Relaxed structures from a DFT study of these cases:
- an O vacancy with added 2 H near the interface of amorphous SiO2 on amorphous InGaZnO4 (model 2)
- an O vacancy near the interface of amorphous SiO2 on amorphous InGaZnO4 (model 2)

They can include metastable forms and reference structures, such as a clean host or a free molecule. Learned potentials proposed many of the starting structures, and made any amorphous part.

A periodic cell (Ga20H2In20O149Si35Zn20, charge +2), relaxed in r2SCAN:
246
Lattice="11 0 0 0 11 0 0 0 26.7144" pbc="T T T"
O 3.382 9.001 0.117
In 10.997 9.064 0.055
Zn 8.967 1.051 0.184
O 6.979 1.427 0.182
O 6.826 3.998 0.462
H 6.157 4.702 0.536
Zn 10.722 3.366 0.649
O 6.649 6.989 0.714
O 9.731 10.492 1.02
O 6.802 9.59 1.066
Ga 2.526 10.489 1.112
Zn 2.62 7.486 1.217
O 9.741 7.694 1.18
Zn 6.088 0.379 1.602
O 9.392 2.357 1.684
O 3.989 6.208 1.656
Zn 2.325 2.495 1.774
O 1.388 9.113 1.782
O 4.21 10.975 1.823
O 0.956 4.007 2.027
O 8.958 5.287 1.97
O 1.578 0.807 2.138
In 8.53 9.177 2.298
Zn 10.673 6.479 2.374
Zn 10.503 0.722 2.463
In 7.877 3.408 2.639
In 5.692 6.738 2.63
O 3.602 3.335 2.838
O 1.487 6.779 2.871
O 6.532 1.857 3.195
In 2.873 5.222 3.196
O 7.482 7.632 3.458
Ga 4.465 10.211 3.511
O 8.881 10.802 3.549
O 6.713 5.048 3.608
Ga 1.572 8.533 3.636
O 3.473 8.691 3.696
Ga 8.461 5.945 3.804
O 6.289 10.196 3.757
In 0.085 3.626 3.887
Zn 4.745 2.354 4.019
O 0.1 1.626 4.197
Zn 1.85 0.801 4.318
O 9.11 4.049 4.35
O 10.075 6.672 4.337
O 4.423 6.264 4.403
O 3.801 0.61 4.515
Ga 7.295 0.639 4.5
O 0.869 9.985 4.598
O 1.563 4.65 5.059
Zn 6.859 8.672 5.146
Zn 10.022 0.085 5.166
Ga 5.694 5.135 5.332
O 4.511 3.643 5.53
O 1.739 7.748 5.516
Ga 3.669 7.703 5.47
O 8.599 1.394 5.628
O 4.991 9.011 5.937
O 6.606 6.739 6.098
O 8.293 9.59 6.09
O 6.156 0.974 6.198
O 2.283 1.819 6.243
Ga 2.741 3.622 6.163
In 0.19 6.353 6.163
In 9.016 3.282 6.446
O 6.993 4.218 6.393
In 4.289 0.059 6.536
Ga 1.051 9.489 6.463
O 10.959 10.995 6.908
O 9.484 5.343 6.995
O 3.954 6.656 7.016
O 2.666 9.86 7.249
Zn 7.875 0.416 7.323
Zn 6.156 2.683 7.306
Ga 7.695 5.814 7.31
Ga 0.848 1.507 7.43
O 10.885 3.075 7.425
O 10.835 8.324 7.424
Zn 5.529 7.749 7.502
Ga 9.01 8.848 7.595
O 2.786 4.127 7.915
O 8.038 2.282 8.136
O 1.037 6.091 8.19
O 8.167 7.399 8.34
Ga 2.952 5.984 8.386
O 4.401 0.628 8.579
Zn 0.151 4.437 8.825
O 8.355 10.139 8.787
Zn 3.333 2.511 8.884
O 5.385 3.067 9.014
O 7.191 5.225 9.048
O 5.394 8.771 9.04
O 1.656 1.445 9.08
Ga 0.641 7.83 9.239
In 3.498 9.726 9.191
O 2.554 7.739 9.531
Ga 8.598 2.699 9.833
O 4.182 5.783 9.803
Ga 8.698 6.169 9.817
Ga 5.654 4.654 9.929
O 0.501 9.592 10.03
O 9.967 1.503 10.142
Zn 9.803 10.563 10.053
O 9.488 4.384 10.158
O 10.292 7.096 10.219
In 6.974 8.932 10.357
In 5.256 1.344 10.454
Ga 0.695 1.97 10.54
O 1.03 3.821 10.785
O 3.663 2.641 10.854
O 7.347 2.148 11.104
Ga 3.714 7.088 11.148
O 3.475 10.609 11.069
O 7.865 7.108 11.186
O 6.074 10.636 11.338
O 8.702 9.735 11.536
Ga 2.727 3.929 11.665
O 5.921 4.747 11.752
In 1.554 10.114 11.766
Zn 10.549 4.652 11.948
O 5.318 7.892 11.871
O 0.907 1.11 12.126
O 3.002 5.689 12.24
In 9.649 7.947 12.261
O 2.713 8.274 12.272
In 7.615 0.393 12.488
Zn 6.947 3.399 12.675
O 10.791 6.305 12.82
In 6.696 6.413 12.805
In 4.387 9.669 12.793
Zn 1.473 7.046 13.176
O 0.304 9.066 13.317
O 2.566 3.434 13.429
O 6.223 1.858 13.512
O 10.342 3.466 13.634
O 8.093 4.74 13.552
O 2.442 10.486 13.82
O 8.995 0.742 13.877
In 0.953 2.101 13.936
O 8.179 7.587 13.85
O 5.635 10.505 14.205
In 3.47 5.07 14.288
O 5.28 6.221 14.428
Si 1.134 9.855 14.512
Si 9.183 4.111 14.611
Si 5.645 1.021 14.787
O 0.174 0.081 15.028
O 2.168 6.504 15.067
Si 9.525 0.007 15.182
O 4.178 1.576 15.213
Si 8.176 8.122 15.381
O 8.972 9.514 15.362
O 8.319 3.063 15.501
O 4.025 8.236 15.626
Si 5.306 7.246 15.726
O 1.675 2.515 15.762
O 9.877 5.05 15.76
O 6.605 8.164 15.802
O 1.434 8.909 15.781
O 6.605 1.198 16.099
Si 2.521 7.754 16.059
Si 3.204 2.434 16.155
O 3.919 4.006 16.211
O 9.192 0.81 16.538
O 8.866 7.251 16.537
Si 7.996 1.895 16.567
O 5.12 6.245 16.987
Si 9.44 5.86 17.098
Si 4.711 4.764 17.476
O 2.557 7.447 17.633
O 3.229 1.923 17.672
O 5.997 3.938 17.912
O 8.323 5.09 17.982
O 8.005 2.454 18.093
O 10.625 6.197 18.153
O 0.775 0.787 18.373
Si 7.46 3.885 18.603
Si 2.053 1.765 18.76
O 3.759 4.821 18.755
O 1.46 3.2 19.219
Si 2.604 7.892 19.188
O 9.888 9.742 19.209
O 2.99 9.446 19.385
Si 10.866 0.037 19.503
Si 10.9 6.535 19.718
O 1.173 7.514 19.817
O 2.899 1.073 19.961
O 3.687 7.058 20.039
O 7.409 4.017 20.232
Si 3.86 5.475 20.24
O 9.904 1.115 20.27
O 0.16 5.124 20.509
O 9.726 7.402 20.454
Si 2.558 10.581 20.464
Si 1.31 3.976 20.628
Si 9.311 8.967 20.557
O 0.96 10.502 20.589
O 7.716 8.989 20.934
O 5.285 5.337 20.962
O 2.686 4.73 21.068
Si 6.495 4.437 21.508
Si 9.346 0.579 21.699
O 1.012 2.808 21.724
O 7.72 0.502 21.793
O 9.81 9.981 21.786
O 3.211 10.415 21.905
O 5.822 3.119 22.168
Si 7.235 9.97 22.162
O 5.657 9.726 22.326
O 7.263 5.233 22.716
O 9.971 1.535 22.848
Si 4.392 10.49 22.965
Si 0.442 2.175 23.08
O 4.934 0.957 23.36
Si 5.265 2.503 23.523
O 8.639 7.373 23.506
O 9.681 5.01 23.56
O 7.879 9.788 23.663
Si 8.302 5.828 23.809
O 1.27 1.08 23.967
O 3.877 3.181 24.08
O 1.195 5.929 24.098
O 0.523 3.393 24.151
O 3.767 9.859 24.309
Si 0.024 4.867 24.394
Si 8.821 8.72 24.411
O 6.399 2.782 24.694
O 3.409 7.273 24.825
O 10.314 9.078 24.829
Si 2.255 6.27 25.292
Si 3.99 8.696 25.379
O 5.589 8.551 25.517
Si 1.087 1.178 25.589
Si 3.37 3.329 25.603
O 2.873 4.843 25.828
O 8.101 8.377 25.856
O 10.664 1.779 26.109
O 10.73 4.991 26.07
O 2.218 2.296 26.168
Si 6.204 2.704 26.291
O 1.441 10.756 26.269
H 0.337 5.759 26.438
O 1.339 6.9 26.493
O 4.614 2.877 26.581
In 8.494 6.075 26.672
Si 6.691 8.436 26.654

A periodic cell (Ga20H2In20O149Si35Zn20, charge +2), relaxed in r2SCAN:
246
Lattice="11 0 0 0 11 0 0 0 26.7144" pbc="T T T"
In 8.258 5.834 0.071
O 3.397 9.004 0.126
In 10.966 9.121 0.117
Zn 8.985 1.143 0.235
O 6.989 1.431 0.202
O 7.198 3.983 0.48
Zn 10.765 3.418 0.689
O 6.617 6.992 0.724
O 6.785 9.596 1.019
O 9.712 10.563 1.03
Ga 2.543 10.5 1.129
Zn 2.57 7.498 1.217
O 9.723 7.807 1.267
Zn 6.072 0.393 1.556
O 3.907 6.216 1.663
O 9.476 2.398 1.765
Zn 2.372 2.488 1.809
O 1.401 9.133 1.789
O 4.217 10.982 1.832
O 1.014 4.019 2.048
O 9.005 5.338 2.021
O 1.594 0.815 2.162
In 8.476 9.204 2.315
Zn 10.613 6.576 2.431
Zn 10.517 0.728 2.49
In 7.847 3.425 2.577
In 5.65 6.653 2.6
O 3.617 3.347 2.886
O 1.436 6.801 2.902
O 6.537 1.86 3.199
In 2.811 5.218 3.193
O 7.423 7.612 3.449
Ga 4.481 10.201 3.512
O 6.694 5.029 3.613
Ga 1.571 8.546 3.648
O 8.882 10.808 3.563
O 3.469 8.693 3.704
O 6.305 10.188 3.744
Ga 8.422 5.949 3.844
In 0.04 3.613 3.857
Zn 4.769 2.351 4.038
O 0.11 1.624 4.233
Zn 1.861 0.802 4.328
O 9.085 4.056 4.355
O 4.396 6.237 4.405
O 10.013 6.707 4.405
O 3.811 0.602 4.513
Ga 7.301 0.644 4.486
O 0.866 9.988 4.608
O 1.529 4.633 5.06
Zn 6.849 8.656 5.128
Zn 10.024 0.08 5.175
Ga 5.675 5.123 5.336
O 1.735 7.746 5.532
Ga 3.665 7.689 5.464
O 8.595 1.379 5.636
O 4.516 3.619 5.573
O 4.987 8.999 5.933
O 6.604 6.723 6.098
O 8.271 9.578 6.089
O 6.149 0.966 6.191
Ga 2.725 3.608 6.151
In 0.18 6.342 6.161
O 2.289 1.798 6.253
In 9.004 3.268 6.435
O 6.99 4.213 6.393
In 4.284 0.05 6.528
Ga 1.046 9.473 6.468
O 10.948 10.972 6.923
O 3.951 6.646 7.017
O 9.488 5.318 7.052
O 2.659 9.855 7.248
Zn 7.854 0.404 7.312
Zn 6.13 2.679 7.286
Ga 7.687 5.796 7.313
Ga 0.843 1.488 7.424
O 10.869 3.046 7.42
O 10.824 8.312 7.43
Zn 5.529 7.74 7.491
Ga 9 8.836 7.582
O 2.765 4.111 7.905
O 8.017 2.272 8.13
O 1.031 6.085 8.187
O 8.156 7.393 8.341
Ga 2.942 5.961 8.372
O 4.398 0.614 8.573
Zn 0.096 4.444 8.774
O 8.343 10.126 8.783
Zn 3.319 2.499 8.871
O 5.37 3.055 9.005
O 5.388 8.752 9.036
O 1.646 1.426 9.077
O 7.171 5.221 9.054
Ga 0.633 7.814 9.232
In 3.497 9.711 9.177
O 2.548 7.733 9.531
Ga 8.584 2.694 9.817
O 4.155 5.757 9.802
Ga 8.688 6.161 9.807
Ga 5.634 4.638 9.921
O 0.49 9.575 10.026
Zn 9.806 10.558 10.027
O 9.947 1.496 10.146
O 9.476 4.377 10.146
O 10.291 7.073 10.223
In 6.985 8.931 10.322
In 5.246 1.329 10.438
Ga 0.679 1.969 10.522
O 3.653 2.626 10.846
O 1.021 3.812 10.784
O 7.333 2.146 11.093
Ga 3.691 7.08 11.129
O 3.474 10.598 11.056
O 7.858 7.108 11.174
O 6.075 10.623 11.325
O 8.708 9.729 11.523
Ga 2.718 3.917 11.649
O 5.888 4.735 11.75
In 1.552 10.107 11.748
Zn 10.553 4.664 11.913
O 5.299 7.871 11.857
O 0.895 1.096 12.105
O 2.972 5.683 12.227
In 9.642 7.938 12.244
O 2.702 8.267 12.268
In 7.631 0.397 12.444
Zn 6.917 3.386 12.664
O 10.773 6.297 12.833
In 6.677 6.407 12.777
In 4.391 9.655 12.762
Zn 1.454 7.049 13.165
O 0.299 9.051 13.311
O 2.568 3.422 13.42
O 6.204 1.829 13.49
O 8.074 4.736 13.524
O 10.335 3.465 13.603
O 8.996 0.758 13.848
O 8.159 7.576 13.834
O 2.439 10.482 13.802
In 0.939 2.098 13.899
O 5.617 10.468 14.203
In 3.457 5.076 14.254
O 5.272 6.214 14.42
Si 1.135 9.849 14.493
Si 9.172 4.107 14.569
Si 5.629 0.988 14.761
O 0.169 0.069 15.006
Si 9.523 0.005 15.143
O 2.168 6.504 15.075
O 4.164 1.539 15.204
O 8.936 9.527 15.321
Si 8.173 8.12 15.357
O 8.301 3.058 15.456
O 4.031 8.231 15.642
O 1.647 2.477 15.739
O 9.864 5.036 15.732
Si 5.302 7.228 15.72
O 6.615 8.121 15.829
O 1.439 8.916 15.773
O 6.598 1.176 16.07
Si 3.178 2.404 16.12
Si 2.52 7.759 16.055
O 3.897 3.977 16.166
O 9.195 0.807 16.504
Si 7.992 1.878 16.507
O 8.927 7.281 16.503
O 5.097 6.215 16.976
Si 9.428 5.863 17.053
Si 4.663 4.735 17.431
O 2.538 7.475 17.64
O 3.197 1.916 17.65
O 5.934 3.904 17.915
O 8.244 5.122 17.887
O 8.001 2.457 18.029
O 10.581 6.144 18.162
O 0.768 0.725 18.381
Si 7.438 3.881 18.5
Si 2.034 1.731 18.743
O 3.671 4.797 18.686
O 1.405 3.148 19.219
Si 2.576 7.887 19.198
O 9.894 9.697 19.259
O 2.994 9.422 19.458
Si 10.875 10.998 19.533
Si 10.878 6.494 19.716
O 1.138 7.492 19.811
O 2.899 1.062 19.944
O 3.649 7.016 20.033
O 7.438 4.004 20.142
Si 3.787 5.428 20.17
O 9.915 1.077 20.299
O 0.135 5.089 20.515
O 9.697 7.347 20.477
Si 2.571 10.59 20.507
Si 1.271 3.925 20.627
Si 9.319 8.925 20.604
O 0.972 10.491 20.632
O 5.244 5.251 20.842
O 2.66 4.676 21.04
O 7.723 8.911 21.018
Si 6.49 4.421 21.36
Si 9.374 0.541 21.734
O 0.992 2.783 21.745
O 7.746 0.467 21.799
O 9.821 9.937 21.826
H 7.455 6.421 21.903
O 3.239 10.498 21.949
Si 7.24 9.956 22.206
O 6.043 3.236 22.308
O 5.658 9.74 22.34
O 7.326 5.576 22.385
O 9.993 1.487 22.889
Si 4.435 10.565 23
Si 0.446 2.174 23.125
O 5.049 1.028 23.323
O 8.716 7.382 23.531
Si 5.403 2.553 23.622
O 9.574 4.963 23.576
O 7.868 9.773 23.704
O 1.326 1.136 24.014
Si 8.294 5.883 23.956
O 4.011 3.237 24.134
O 1.098 5.954 24.104
O 0.471 3.42 24.158
Si 10.943 4.88 24.41
O 3.838 9.955 24.362
Si 8.84 8.737 24.465
O 6.535 2.836 24.764
O 3.298 7.362 24.768
O 10.314 9.145 24.874
Si 2.191 6.315 25.275
Si 3.981 8.719 25.38
O 5.576 8.473 25.493
Si 1.174 1.243 25.644
Si 3.49 3.42 25.661
O 2.863 4.902 25.775
O 8.098 8.299 25.856
O 10.593 5.062 26.07
O 10.755 1.854 26.166
O 2.356 2.334 26.192
O 1.484 10.8 26.291
Si 6.37 2.848 26.39
H 0.219 5.839 26.423
O 1.277 6.91 26.492
O 4.76 3.079 26.637
Si 6.684 8.416 26.642

A periodic cell (Ga20H2In20O149Si35Zn20, charge +2), relaxed in r2SCAN:
246
Lattice="11 0 0 0 11 0 0 0 26.7144" pbc="T T T"
O 3.474 9.034 0.126
In 0.001 9.069 0.146
Zn 9.031 1.195 0.303
O 6.975 1.551 0.25
In 8.536 5.975 0.391
O 7.321 4.084 0.511
Zn 10.715 3.531 0.698
O 6.662 6.88 0.723
O 6.817 9.502 0.745
Zn 5.914 0.208 1.023
O 9.703 10.534 1.011
Ga 2.545 10.52 1.127
Zn 2.624 7.539 1.24
O 9.639 7.768 1.271
O 3.924 6.226 1.68
O 4.238 0.01 1.79
O 9.515 2.417 1.834
Zn 2.353 2.533 1.798
O 1.421 9.174 1.821
O 1.018 4.052 2.062
O 1.62 0.834 2.174
O 9.141 5.312 2.26
In 8.383 9.269 2.297
Zn 10.556 0.718 2.509
Zn 10.645 6.664 2.546
In 5.67 6.63 2.625
In 7.884 3.437 2.658
O 3.588 3.35 2.931
O 1.472 6.85 2.942
In 2.806 5.231 3.209
O 6.591 1.985 3.371
O 7.439 7.623 3.427
Ga 4.575 10.241 3.475
O 8.941 10.825 3.552
O 6.733 5.053 3.662
Ga 1.65 8.59 3.674
O 3.547 8.73 3.683
O 6.4 10.181 3.671
In 0.036 3.608 3.852
Zn 4.804 2.387 4.041
Ga 8.444 5.965 3.982
Zn 1.912 0.824 4.328
O 0.151 1.629 4.26
O 4.416 6.235 4.418
O 3.871 0.606 4.492
Ga 7.349 0.673 4.473
O 9.123 4.066 4.478
O 10.013 6.789 4.509
O 0.922 10.009 4.631
O 1.531 4.642 5.079
Zn 6.896 8.669 5.115
Zn 10.066 0.067 5.189
Ga 5.69 5.121 5.369
Ga 3.719 7.699 5.47
O 1.799 7.759 5.548
O 4.533 3.625 5.601
O 8.641 1.348 5.671
O 5.047 9 5.923
Ga 2.737 3.605 6.149
O 6.678 6.715 6.08
O 8.329 9.556 6.074
O 6.191 0.934 6.208
In 0.224 6.335 6.189
O 2.334 1.784 6.258
O 7.007 4.208 6.425
In 4.313 0.054 6.517
In 9.037 3.242 6.484
Ga 1.089 9.466 6.481
O 10.985 10.952 6.946
O 4.019 6.636 7.02
O 9.531 5.303 7.133
O 2.711 9.847 7.242
Zn 7.875 0.383 7.314
Zn 6.149 2.658 7.287
Ga 7.719 5.777 7.333
Ga 0.881 1.47 7.425
O 10.907 3.024 7.447
O 10.865 8.297 7.439
Zn 5.598 7.74 7.476
Ga 9.04 8.818 7.573
O 2.786 4.101 7.904
O 8.029 2.257 8.151
O 1.075 6.08 8.197
Ga 2.985 5.948 8.359
O 8.174 7.393 8.353
O 4.426 0.609 8.569
Zn 0.106 4.448 8.773
O 8.373 10.109 8.772
Zn 3.342 2.49 8.867
O 5.389 3.042 9.009
O 5.424 8.744 9.021
O 1.678 1.402 9.082
O 7.183 5.223 9.072
Ga 0.663 7.8 9.237
In 3.541 9.702 9.167
O 2.582 7.733 9.529
Ga 8.597 2.684 9.833
O 4.165 5.734 9.805
Ga 8.713 6.147 9.811
Ga 5.647 4.623 9.923
O 0.506 9.559 10.019
Zn 9.83 10.548 10.016
O 9.959 1.484 10.152
O 9.485 4.364 10.162
O 10.322 7.049 10.229
In 7.026 8.916 10.294
In 5.256 1.316 10.438
Ga 0.693 1.96 10.507
O 3.666 2.612 10.847
O 1.03 3.8 10.777
O 3.492 10.588 11.045
O 7.342 2.135 11.104
Ga 3.692 7.064 11.116
O 7.876 7.095 11.174
O 6.091 10.597 11.303
O 8.728 9.714 11.512
Ga 2.725 3.902 11.641
In 1.569 10.098 11.729
O 5.879 4.716 11.756
O 5.301 7.845 11.837
Zn 10.566 4.657 11.907
O 0.905 1.081 12.088
O 2.959 5.673 12.214
In 9.648 7.922 12.242
O 2.707 8.252 12.262
In 7.635 0.378 12.419
Zn 6.896 3.362 12.674
In 4.4 9.625 12.732
In 6.673 6.391 12.76
O 10.77 6.279 12.851
Zn 1.449 7.048 13.157
O 0.307 9.034 13.292
O 2.562 3.412 13.415
O 6.162 1.795 13.467
O 8.058 4.716 13.524
O 10.328 3.445 13.585
O 8.978 0.715 13.842
O 8.147 7.553 13.825
O 2.445 10.471 13.783
In 0.935 2.081 13.874
In 3.44 5.08 14.234
O 5.588 10.43 14.19
O 5.254 6.222 14.404
Si 9.162 4.074 14.549
Si 1.141 9.838 14.469
Si 5.597 0.949 14.738
O 0.169 0.056 14.973
O 2.16 6.502 15.087
Si 9.531 10.957 15.12
O 4.149 1.507 15.231
Si 8.157 8.091 15.345
O 8.97 9.471 15.315
O 8.293 3.004 15.412
O 1.616 2.436 15.727
O 9.843 4.989 15.736
Si 5.286 7.23 15.706
O 4.018 8.235 15.651
O 6.599 8.124 15.815
O 1.427 8.919 15.761
O 6.595 1.105 16.024
Si 3.145 2.389 16.111
O 3.847 3.97 16.123
Si 2.507 7.766 16.057
Si 7.986 1.809 16.444
O 9.198 0.752 16.482
O 8.87 7.229 16.502
Si 9.384 5.816 17.044
O 5.075 6.206 16.955
Si 4.619 4.724 17.383
O 3.15 1.956 17.663
O 2.505 7.523 17.651
O 5.883 3.855 17.817
O 8.213 5.057 17.883
O 7.967 2.382 17.961
O 10.526 6.135 18.162
O 0.731 0.745 18.398
Si 7.378 3.791 18.412
O 3.611 4.8 18.626
Si 1.993 1.756 18.759
Si 2.531 7.921 19.211
O 1.336 3.155 19.254
O 9.872 9.712 19.258
O 2.97 9.44 19.53
Si 10.846 0.018 19.55
Si 10.838 6.513 19.698
O 1.067 7.544 19.798
O 2.858 1.085 19.961
O 7.34 3.81 20.043
O 3.581 7.012 20.026
Si 3.737 5.424 20.111
O 9.882 1.07 20.347
O 0.096 5.133 20.532
O 9.622 7.347 20.48
Si 9.261 8.954 20.581
Si 2.532 10.624 20.556
Si 1.223 3.951 20.654
O 5.214 5.222 20.708
O 0.931 10.508 20.656
O 2.629 4.687 21.016
O 7.665 8.991 20.954
Si 6.467 4.415 21.228
H 8.118 6.056 21.276
Si 9.393 0.531 21.799
O 0.939 2.854 21.805
O 7.769 0.488 21.918
O 7.52 5.598 21.907
O 9.786 9.899 21.85
O 3.154 10.578 22.025
Si 7.185 9.982 22.183
O 5.597 9.898 22.263
O 6.04 3.409 22.378
O 10.035 1.444 22.956
H 9.88 7.194 23.047
Si 4.402 10.684 23.02
Si 0.426 2.253 23.204
O 4.969 1.173 23.333
O 8.977 7.388 23.352
O 9.417 4.984 23.508
Si 5.371 2.692 23.67
Si 7.992 5.784 23.683
O 7.733 9.604 23.685
O 1.386 1.273 24.072
O 4.001 3.407 24.199
O 0.334 3.497 24.221
O 0.752 6.048 24.298
Si 8.831 8.714 24.439
O 3.947 9.997 24.401
Si 10.643 4.883 24.559
O 3.056 7.449 24.709
O 6.513 2.891 24.812
O 10.232 9.224 24.916
Si 3.928 8.683 25.342
Si 1.954 6.433 25.35
O 5.487 8.208 25.412
Si 1.228 1.319 25.706
Si 3.472 3.6 25.726
O 8.06 7.961 25.673
O 2.698 5.024 25.815
O 10.086 4.92 26.096
O 10.809 1.883 26.252
O 2.414 2.42 26.259
O 1.538 10.843 26.281
Si 6.396 3.014 26.441
Si 6.65 8.205 26.502
O 1.233 7.182 26.584
O 4.787 3.332 26.682

A periodic cell (Ga20H2In20O149Si35Zn20, charge +4), relaxed in HSE06:
246
Lattice="11 0 0 0 11 0 0 0 26.7144" pbc="T T T"
O 3.495 9.089 0.126
In 0.052 9.25 0.131
Zn 8.979 1.217 0.226
O 6.898 1.473 0.164
In 8.956 6.344 0.324
O 7.094 4.021 0.42
H 6.693 4.91 0.392
Zn 10.602 3.606 0.59
O 6.783 6.688 0.694
Zn 5.896 0.007 0.845
O 6.846 9.321 0.768
H 4.221 5.735 0.865
O 9.69 10.622 1.024
Zn 2.587 7.654 1.202
Ga 2.562 10.644 1.151
O 9.834 7.928 1.357
O 4.098 6.347 1.599
O 9.389 2.493 1.706
Zn 2.273 2.719 1.727
O 4.281 0.071 1.755
O 1.45 9.28 1.829
O 0.884 4.154 1.973
O 1.655 0.978 2.144
O 9.175 5.396 2.138
In 8.463 9.399 2.346
Zn 10.535 0.873 2.488
Zn 10.844 6.665 2.548
O 3.628 3.556 2.718
In 5.87 6.787 2.684
In 7.934 3.491 2.754
O 1.699 6.922 2.882
O 6.591 2.118 3.437
In 2.932 5.322 3.427
O 7.59 7.738 3.43
Ga 4.63 10.385 3.475
O 8.961 10.97 3.561
O 6.829 5.172 3.652
Ga 1.732 8.697 3.685
O 3.614 8.867 3.669
O 6.448 10.276 3.679
Zn 4.755 2.531 3.931
In 0.104 3.718 3.851
Ga 8.58 6.036 3.928
O 0.168 1.743 4.204
Zn 1.925 0.916 4.343
O 4.534 6.445 4.321
O 9.179 4.156 4.421
O 10.181 6.798 4.423
O 3.913 0.742 4.486
Ga 7.346 0.795 4.524
O 0.979 10.104 4.631
O 1.571 4.727 5.059
Zn 10.079 0.158 5.201
Zn 6.96 8.794 5.163
O 4.42 3.891 5.363
Ga 5.734 5.243 5.377
O 1.856 7.84 5.496
Ga 3.774 7.859 5.48
O 8.678 1.476 5.68
O 5.111 9.117 5.934
O 6.702 6.809 6.07
O 8.444 9.634 6.061
O 6.246 1.012 6.242
O 2.351 1.897 6.237
Ga 2.754 3.704 6.189
In 0.25 6.453 6.232
O 6.989 4.276 6.417
In 4.365 0.156 6.536
In 9.094 3.353 6.496
Ga 1.136 9.582 6.489
O 0.046 0.069 6.923
O 9.518 5.411 6.972
O 4.056 6.706 6.956
O 2.782 9.905 7.219
Zn 7.977 0.475 7.349
Ga 7.744 5.864 7.321
Ga 0.913 1.588 7.435
Zn 6.284 2.712 7.379
O 10.975 3.163 7.43
O 10.928 8.387 7.421
Zn 5.623 7.812 7.494
Ga 9.088 8.891 7.596
O 2.88 4.204 7.919
O 8.128 2.357 8.167
O 1.108 6.133 8.179
O 8.228 7.45 8.329
Ga 3.037 6.074 8.359
O 4.455 0.679 8.582
O 8.429 10.178 8.768
Zn 3.392 2.577 8.906
Zn 0.245 4.479 8.88
O 5.44 3.105 9.042
O 7.231 5.292 9.047
O 5.466 8.82 9.03
O 1.717 1.513 9.072
In 3.584 9.765 9.177
Ga 0.701 7.879 9.257
O 2.613 7.786 9.485
O 4.247 5.845 9.779
Ga 8.745 6.211 9.82
Ga 8.659 2.736 9.881
Ga 5.703 4.703 9.929
O 0.545 9.626 10.035
Zn 9.84 10.586 10.075
O 10.016 1.528 10.153
O 9.527 4.426 10.164
O 10.341 7.128 10.206
In 7.012 8.948 10.367
In 5.3 1.378 10.461
Ga 0.745 1.973 10.539
O 1.064 3.826 10.788
O 3.717 2.665 10.872
O 7.39 2.167 11.119
O 3.499 10.603 11.055
Ga 3.747 7.083 11.151
O 7.894 7.128 11.187
O 6.108 10.661 11.302
O 8.721 9.737 11.53
Ga 2.748 3.92 11.687
O 5.949 4.768 11.747
In 1.591 10.112 11.764
Zn 10.573 4.671 11.95
O 5.342 7.897 11.855
O 0.954 1.107 12.117
O 3.036 5.679 12.233
O 2.732 8.26 12.241
In 9.652 7.953 12.272
In 7.629 0.403 12.466
Zn 6.914 3.393 12.697
In 4.403 9.655 12.745
O 10.797 6.324 12.813
In 6.691 6.422 12.796
Zn 1.475 7.074 13.181
O 0.337 9.035 13.306
O 2.532 3.449 13.445
O 6.184 1.817 13.481
O 10.334 3.469 13.61
O 8.067 4.733 13.571
O 8.154 7.574 13.841
O 2.468 10.441 13.802
O 9.005 0.696 13.852
In 0.924 2.104 13.906
O 5.626 10.448 14.166
In 3.439 5.077 14.288
O 5.239 6.234 14.417
Si 1.16 9.832 14.498
Si 9.164 4.076 14.586
Si 5.62 0.957 14.746
O 0.182 0.043 14.989
O 2.168 6.511 15.096
Si 9.544 10.95 15.142
O 4.161 1.492 15.212
O 8.972 9.47 15.338
O 8.316 2.981 15.423
Si 8.154 8.098 15.367
O 1.629 2.397 15.745
O 9.837 4.984 15.78
Si 5.291 7.197 15.752
O 6.599 8.1 15.836
O 4.024 8.201 15.766
O 1.445 8.915 15.79
O 6.608 1.105 16.032
Si 3.155 2.33 16.128
Si 2.5 7.747 16.106
O 3.841 3.914 16.156
O 9.206 0.741 16.501
Si 7.997 1.802 16.468
O 8.877 7.234 16.514
O 5.107 6.129 16.964
Si 9.302 5.802 17.062
Si 4.618 4.666 17.411
O 3.153 1.796 17.65
O 2.422 7.456 17.694
O 8.096 5.049 17.823
O 5.838 3.767 17.891
O 7.979 2.378 17.977
O 10.368 6.109 18.269
O 0.748 0.551 18.438
Si 7.35 3.766 18.445
O 3.581 4.786 18.623
Si 2.01 1.589 18.752
O 1.361 3 19.226
Si 2.462 7.842 19.252
O 9.918 9.476 19.416
O 2.919 9.346 19.577
Si 10.855 10.862 19.602
Si 10.867 6.371 19.746
O 0.969 7.511 19.835
O 2.868 0.961 19.983
O 7.39 3.83 20.064
Si 3.756 5.351 20.123
O 3.444 6.917 20.11
O 9.836 0.923 20.302
O 0.194 4.997 20.503
Si 1.31 3.797 20.618
O 5.258 5.263 20.646
Si 2.516 10.526 20.611
O 9.656 7.127 20.846
Si 9.292 8.882 20.787
O 0.917 10.434 20.752
O 2.711 4.503 21.017
O 7.7 8.862 21.093
Si 6.547 4.54 21.227
Si 9.334 0.51 21.783
O 0.954 2.739 21.775
O 7.72 0.418 21.891
O 7.502 5.716 21.851
O 9.778 9.9 21.977
O 3.122 10.459 22.088
O 6.022 3.475 22.311
Si 8.91 6.316 22.256
O 5.583 9.843 22.261
Si 7.166 9.928 22.251
O 9.933 1.488 22.901
O 9.75 5.179 22.991
Si 4.41 10.665 22.999
O 4.913 1.19 23.191
Si 0.346 2.237 23.158
O 8.988 7.546 23.243
Si 5.316 2.707 23.517
O 7.676 9.64 23.789
O 1.271 1.251 24.051
O 3.942 3.407 24.088
O 0.224 3.504 24.145
O 0.895 6.027 24.229
Si 10.669 4.982 24.313
Si 8.82 8.671 24.384
O 4.092 10.045 24.459
O 6.421 2.824 24.72
O 3.064 7.525 24.696
O 10.145 9.234 25.005
Si 2.001 6.469 25.319
Si 3.963 8.711 25.351
O 5.465 8.075 25.481
Si 3.41 3.598 25.597
O 8.067 7.803 25.619
Si 1.153 1.362 25.667
O 9.955 5.021 25.801
O 2.829 5.101 25.819
O 10.74 1.919 26.216
O 2.303 2.505 26.158
Si 6.245 2.851 26.315
O 1.522 10.913 26.296
Si 6.684 8.048 26.489
O 4.686 3.267 26.587
O 1.244 7.178 26.557
